Relaxed structures: Mo2OsTe4

In Mo2OsTe4, a fraction x of the Mo atoms was replaced by W. Every composition used one cell of 14 atoms with 4 of these sites, and the atoms and the lattice relaxed.

Mo3WOs2Te8 (P1), relaxed in PBEsol (VASP):
14
Lattice="7.006 -0.0355 0.0005 -0.4944 6.9761 -0.0684 -0.5064 -0.3875 7.0773" pbc="T T T"
Te 5.724 4.949 0.738
Te 4.795 1.269 1.451
Os 0.009 2.762 1.715
Te 2.211 4.268 1.816
Te 1.433 0.708 2.659
Mo 4.724 3.56 2.879
W -0.022 5.086 3.143
Mo 6.024 1.452 3.869
Mo 1.284 2.991 4.133
Te 4.563 5.847 4.35
Te 3.803 2.283 5.189
Os 5.999 3.791 5.293
Te 1.217 5.29 5.563
Te 0.274 1.615 6.268

Mo3WOs2Te8 (P1), relaxed in r2SCAN (our DFT code):
14
Lattice="7.1399 -0.0462 -0.0111 -0.5138 7.1002 -0.0712 -0.5272 -0.396 7.1999" pbc="T T T"
Te 5.874 4.969 0.735
Te 4.913 1.312 1.491
Os 0.007 2.805 1.773
Te 2.24 4.301 1.898
Te 1.396 0.713 2.737
Mo 4.85 3.618 2.913
W -0.028 5.13 3.192
Mo 6.123 1.512 3.928
Mo 1.251 3.039 4.207
Te 4.697 5.943 4.379
Te 3.865 2.358 5.218
Os 6.096 3.853 5.342
Te 1.191 5.354 5.627
Te 0.219 1.7 6.383

MoWOsTe4 (P-1), relaxed in PBEsol (VASP):
{"group": "P-1", "cell": {"a": 6.984, "b": 7.016, "c": 7.114, "alpha": 93.99, "beta": 93.36, "gamma": 94.51}, "sites": [["Mo", "2i", 0.4629, 0.2587, 0.5884], ["Os", "2i", 0.4098, 0.0477, 0.2462], ["Te", "2i", 0.1235, 0.2414, 0.3761], ["Te", "2i", 0.1956, 0.7123, 0.2068], ["Te", "2i", 0.2801, 0.1235, 0.8885], ["Te", "2i", 0.3712, 0.6214, 0.7376], ["W", "2i", 0.245, 0.917, 0.5485]]}

MoWOsTe4 (P-1), relaxed in r2SCAN (our DFT code):
{"group": "P-1", "cell": {"a": 7.106, "b": 7.148, "c": 7.235, "alpha": 94.18, "beta": 93.36, "gamma": 94.68}, "sites": [["Mo", "2i", 0.4625, 0.2523, 0.5891], ["Os", "2i", 0.4092, 0.0484, 0.2504], ["Te", "2i", 0.1228, 0.2329, 0.3811], ["Te", "2i", 0.1996, 0.7169, 0.2106], ["Te", "2i", 0.2882, 0.1173, 0.8895], ["Te", "2i", 0.3763, 0.6219, 0.7303], ["W", "2i", 0.2515, 0.9165, 0.5491]]}

MoW3Os2Te8 (P1), relaxed in PBEsol (VASP):
14
Lattice="7.0059 -0.0365 0.0011 -0.4955 6.9745 -0.0678 -0.506 -0.3864 7.0928" pbc="T T T"
Te 5.722 4.945 0.744
Te 4.791 1.264 1.454
Os 0.008 2.762 1.719
Te 2.211 4.272 1.812
Te 1.45 0.702 2.654
Mo 4.717 3.561 2.886
W -0.023 5.091 3.15
W 6.025 1.46 3.876
W 1.274 2.993 4.138
Te 4.562 5.845 4.368
Te 3.796 2.283 5.21
Os 5.997 3.792 5.311
Te 1.221 5.295 5.575
Te 0.28 1.598 6.287

MoW3Os2Te8 (P1), relaxed in r2SCAN (our DFT code):
14
Lattice="7.1341 -0.0465 -0.0124 -0.5138 7.0926 -0.0705 -0.5284 -0.3948 7.2103" pbc="T T T"
Te 5.867 4.965 0.737
Te 4.903 1.304 1.491
Os 0.005 2.802 1.775
Te 2.238 4.301 1.892
Te 1.41 0.708 2.734
Mo 4.839 3.617 2.916
W -0.028 5.129 3.198
W 6.118 1.52 3.93
W 1.238 3.037 4.208
Te 4.69 5.942 4.393
Te 3.852 2.354 5.232
Os 6.088 3.851 5.356
Te 1.198 5.35 5.638
Te 0.226 1.679 6.392

W2OsTe4 (P-1), relaxed in PBEsol (VASP):
{"group": "P-1", "cell": {"a": 6.996, "b": 7.0, "c": 7.129, "alpha": 93.37, "beta": 94.12, "gamma": 94.22}, "sites": [["Os", "2i", 0.0479, 0.4096, 0.2458], ["Te", "2i", 0.1247, 0.2792, 0.8889], ["Te", "2i", 0.2431, 0.1227, 0.3753], ["Te", "2i", 0.2881, 0.8039, 0.7937], ["Te", "2i", 0.3789, 0.6288, 0.261], ["W", "2i", 0.0829, 0.7558, 0.4511], ["W", "2i", 0.2572, 0.4628, 0.5875]]}

W2OsTe4 (P-1), relaxed in r2SCAN (our DFT code):
{"group": "P-1", "cell": {"a": 7.118, "b": 7.121, "c": 7.247, "alpha": 94.32, "beta": 93.39, "gamma": 94.37}, "sites": [["Os", "2i", 0.4091, 0.0489, 0.2498], ["Te", "2i", 0.1224, 0.2353, 0.3806], ["Te", "2i", 0.2005, 0.7164, 0.2094], ["Te", "2i", 0.287, 0.1188, 0.8894], ["Te", "2i", 0.3764, 0.6206, 0.7309], ["W", "2i", 0.2506, 0.9164, 0.5491], ["W", "2i", 0.4624, 0.2506, 0.5884]]}
